Relaxed surfaces of ScSnAu (F-43m)

Miller indices refer to the conventional cell with roughly a = 6.4 Å. A slab's termination, or an adsorbate's site, needn't be the most stable one. Unless it was free, the lattice is the bulk crystal's, which may come from another functional.

A (100) slab with CO added as an adsorbate (Au6COSc6Sn6), relaxed in RPBE with the first 11 atoms held:
20
Lattice="6.57 0 0 0 6.57 0 0 0 24.755" pbc="T T F"
Au 1.642 4.927 6.635
Sn 3.42 0.133 7.718
Sn 6.435 3.152 7.718
Sc 6.443 0.131 7.934
Sc 3.412 3.154 7.934
Au 1.642 1.642 9.51
Au 4.927 4.927 9.505
Sc 3.285 0 11.127
Sn 6.566 0 11.127
Sc 0 3.285 11.127
Sn 3.289 3.285 11.127
Au 4.916 1.638 12.752
Au 1.637 4.916 12.75
Sc 3.368 3.371 14.318
Sc 6.431 6.43 14.396
Sn 6.444 3.408 14.531
Sn 3.409 6.449 14.531
Au 1.644 1.646 15.663
C 5.938 5.936 16.561
O 5.722 5.719 17.677

A (100) slab with CO added as an adsorbate (Au6COSc6Sn6), relaxed in RPBE with the first 11 atoms held:
20
Lattice="6.57 0 0 0 6.57 0 0 0 24.755" pbc="T T F"
Au 1.642 4.927 6.635
Sn 3.42 0.133 7.718
Sn 6.435 3.152 7.718
Sc 6.443 0.131 7.934
Sc 3.412 3.154 7.934
Au 1.642 1.642 9.51
Au 4.927 4.927 9.505
Sc 3.285 0 11.127
Sn 6.566 0 11.127
Sc 0 3.285 11.127
Sn 3.289 3.285 11.127
Au 4.935 1.635 12.769
Au 1.636 4.935 12.765
Sn 3.264 0.005 14.36
Sn 0.006 3.263 14.359
Sc 3.593 3.592 14.547
Sc 6.397 6.396 14.521
C 4.901 4.899 15.625
Au 1.722 1.722 15.776
O 5.665 5.661 16.325
